Relaxed structures from a DFT study of N on O's site in amorphous In-Ga-Zn oxide (In:Ga:Zn = 1:3:2)

They can include metastable forms and reference structures, such as a clean host or a free molecule. Learned potentials proposed many of the starting structures, and made any amorphous part.

A periodic cell (Ga36In12NO95Zn24, charge -1), relaxed in HSE06:
168
Lattice="12.9295 0 0 0 12.9295 0 0 0 12.9295" pbc="T T T"
Ga 3.475 11.598 0.032
Zn 0.913 0.089 0.124
Ga 3.948 6.658 0.07
O 1.725 11.262 0.438
O 2.009 1.845 0.5
O 6.819 1.925 0.474
Ga 3.811 1.917 0.62
O 0.235 6.298 0.611
O 5.481 7.577 0.579
O 4.708 10.459 0.802
O 4.252 0.147 0.94
In 8.49 3.351 0.881
O 5.991 5.021 1.027
Ga 7.128 6.511 1.159
In 11.219 6.184 1.256
Ga 10.983 9.778 1.485
N 3.09 5.973 1.596
O 1.581 8.592 1.582
O 7.274 12.165 1.719
O 10.347 12.47 1.71
O 0.116 0.688 1.785
Zn 1.296 5.208 1.942
O 8.499 5.052 2.036
Ga 6.907 1.041 2.07
O 4.165 3.047 2.057
Ga 4.524 4.87 2.147
O 10.733 7.989 2.104
Ga 1.275 2.03 2.188
O 9.263 9.98 2.193
Ga 1.358 10.32 2.229
O 12.401 10.73 2.215
O 8.43 1.951 2.542
In 5.034 11.693 2.518
Ga 8.889 11.701 2.536
O 0.522 3.6 2.6
O 7.391 7.659 2.585
Ga 11.905 12.619 2.748
Ga 2.559 7.466 2.785
O 2.816 11.45 2.883
O 11.208 5.197 3.084
Ga 9.049 8.306 3.121
O 5.664 0.72 3.414
O 3.968 8.345 3.463
Zn 5.691 7.571 3.599
O 2.297 1.415 3.661
Zn 4.116 2.07 3.743
Ga 9.289 4.998 3.679
O 5.19 5.608 3.668
O 11.214 1.255 3.792
Zn 11.903 3.404 3.798
O 1.398 6.412 3.795
Ga 9.395 1.516 4.078
O 1.516 9.565 4.082
Ga 1.943 12.58 4.059
O 5.452 10.664 4.234
O 9.096 12.428 4.194
O 9.49 6.777 4.294
O 0.095 12.444 4.329
Zn 11.535 6.535 4.495
O 9.882 3.45 4.554
O 8.908 9.353 4.705
In 3.516 9.921 4.799
In 5.843 4.574 5.24
Zn 6.976 9.872 5.159
Zn 6.274 1.167 5.334
O 5.017 2.72 5.304
O 7.887 4.896 5.257
O 8.119 1.697 5.442
O 6.473 7.955 5.369
Ga 12.153 0.777 5.478
Ga 1.43 5.832 5.527
Zn 0.427 9.096 5.529
O 2.823 11.955 5.547
O 12.475 2.682 5.632
Zn 8.042 6.884 5.646
O 12.561 5.343 5.736
O 11.664 8.092 5.698
Ga 9.442 11.784 5.916
Ga 10.016 8.863 6.095
Ga 8.538 3.338 6.167
O 2.348 4.386 6.17
O 10.616 0.239 6.374
O 7.722 11.234 6.397
O 3.774 8.899 6.578
O 1.237 7.324 6.705
O 0.634 0.593 6.791
In 1.357 2.604 6.804
Ga 11.655 3.973 6.828
Zn 5.184 7.636 6.845
O 10.479 10.493 6.761
O 5.182 5.58 6.889
Ga 1.579 11.924 6.906
O 0.544 10.428 6.992
O 9.031 7.706 7.125
O 5.939 0.535 7.175
O 9.988 3.065 7.337
Zn 3.899 4.076 7.33
O 10.773 5.473 7.513
O 7.239 3.493 7.572
In 12.282 6.844 7.551
Zn 4.04 0.501 7.712
O 3.132 2.253 7.806
Ga 7.033 12.083 7.84
Zn 9.995 1.217 7.913
Zn 2.459 8.375 7.856
O 0.018 3.517 8.16
O 2.798 12.069 8.268
Zn 6.395 5.119 8.449
O 6.295 7.775 8.412
In 11.899 10.466 8.374
Zn 6.435 2.015 8.547
Zn 9.507 4.612 8.613
O 8.547 12.848 8.569
Ga 8.112 7.613 8.696
O 11.926 8.441 8.8
O 5.978 11.174 9.043
O 4.771 4.181 9.173
O 8.093 5.821 9.303
O 3.324 7.041 9.28
O 2.328 9.514 9.485
O 4.772 0.939 9.586
Zn 6.269 9.303 9.64
O 10.772 0.907 9.659
O 12.809 6.06 9.665
Ga 0.397 4.311 9.799
Ga 2.089 11.345 9.808
O 0.262 11.541 9.803
O 8.187 8.921 9.948
O 10.594 10.862 9.932
Ga 3.624 5.403 9.996
Ga 9.601 12.373 10.044
In 3.204 2.289 10.062
O 2.222 4.172 10.073
In 12.713 0.828 10.301
O 7.162 1.9 10.31
Ga 5.015 12.149 10.259
O 9.973 3.958 10.367
Ga 12.039 7.587 10.448
O 1.773 0.888 10.479
Ga 3.337 8.424 10.524
Zn 8.755 2.542 10.946
O 12.657 3.072 11.031
O 10.356 7.261 11.065
O 4.965 9.1 11.055
O 3.451 11.591 11.083
In 9.004 5.674 11.362
Zn 11.979 10.767 11.44
O 4.447 5.544 11.619
O 0.01 8.671 11.629
Ga 6.139 1.423 11.729
O 8.978 12.621 11.731
Ga 11.112 3.507 11.812
In 9.073 8.836 11.821
O 5.983 12.54 11.752
O 4.578 2.504 11.928
O 7.716 4.104 11.977
Zn 5.793 4.281 12.145
O 2.69 7.696 12.092
O 12.17 12.731 12.064
O 9.964 2.247 12.597
O 7.39 9.853 12.567
O 10.66 9.924 12.643
Zn 7.53 11.735 12.617
O 8.243 7.033 12.724
Ga 5.701 9.225 12.773
Zn 10.451 0.31 12.867
O 10.473 4.857 12.862
Ga 1.021 7.857 12.908
